Relaxed structures: Pm-3m PrMg(110) on F-43m ZnS(110)

1 cell of PrMg(110) on 1 of ZnS(110), with [001] along [1-10]; the film is strained by −2.9% and −2.9% in the plane and +1.9% along its normal. The learned potential PET-MAD placed the film on the substrate, for up to three pairs of terminations. DFT then relaxed up to 6 Å on each side of the interface, with the rest of the substrate held and the rest of the film rigid, and the same atoms of each slab alone.

The interface (5 Mg, 5 Pr, 10 S and 10 Zn atoms), relaxed in r2SCAN+rVV10:
30
Lattice="3.7975 0 0 0 5.3705 0 0 0 44.8" pbc="T T F"
S 3.796 4.121 7.004
Zn 1.896 3.067 7.569
Zn 0.002 5.366 8.944
S 1.9 1.343 9.045
S 0.001 4.047 10.902
Zn 1.9 2.696 10.952
Zn 0 0 12.822
S 1.899 1.343 12.822
Zn 1.899 2.685 14.721
S 0 4.028 14.721
Zn 0 0 16.62
S 1.899 1.343 16.62
Zn 1.899 2.685 18.519
S 0 4.028 18.519
Zn 0 0.003 20.422
S 1.899 1.337 20.409
Zn 1.899 2.692 22.287
S 0 4.029 22.324
S 1.899 1.377 24.214
Zn 0.001 5.091 24.404
Pr 0.001 2.449 26.173
Mg 1.9 5.114 26.515
Mg 1.9 2.475 29.025
Pr 0.001 5.154 29.271
Pr 0.001 2.459 31.965
Mg 1.9 5.145 31.965
Pr 3.796 5.147 34.752
Mg 1.9 2.46 34.948
Mg 1.901 5.131 37.458
Pr 0.004 2.447 37.723

The strained slab of Pm-3m PrMg(110) alone (5 Mg and 5 Pr atoms), relaxed in r2SCAN+rVV10:
10
Lattice="3.7975 0 0 0 5.3705 0 0 0 25.6" pbc="T T F"
Pr 0.002 2.465 7.195
Mg 1.9 5.149 7.225
Mg 1.9 2.485 9.949
Pr 0.001 5.17 10.037
Pr 0.002 2.489 12.795
Mg 1.9 5.174 12.795
Pr 3.796 5.176 15.582
Mg 1.9 2.489 15.777
Mg 1.901 5.161 18.288
Pr 0.005 2.477 18.552
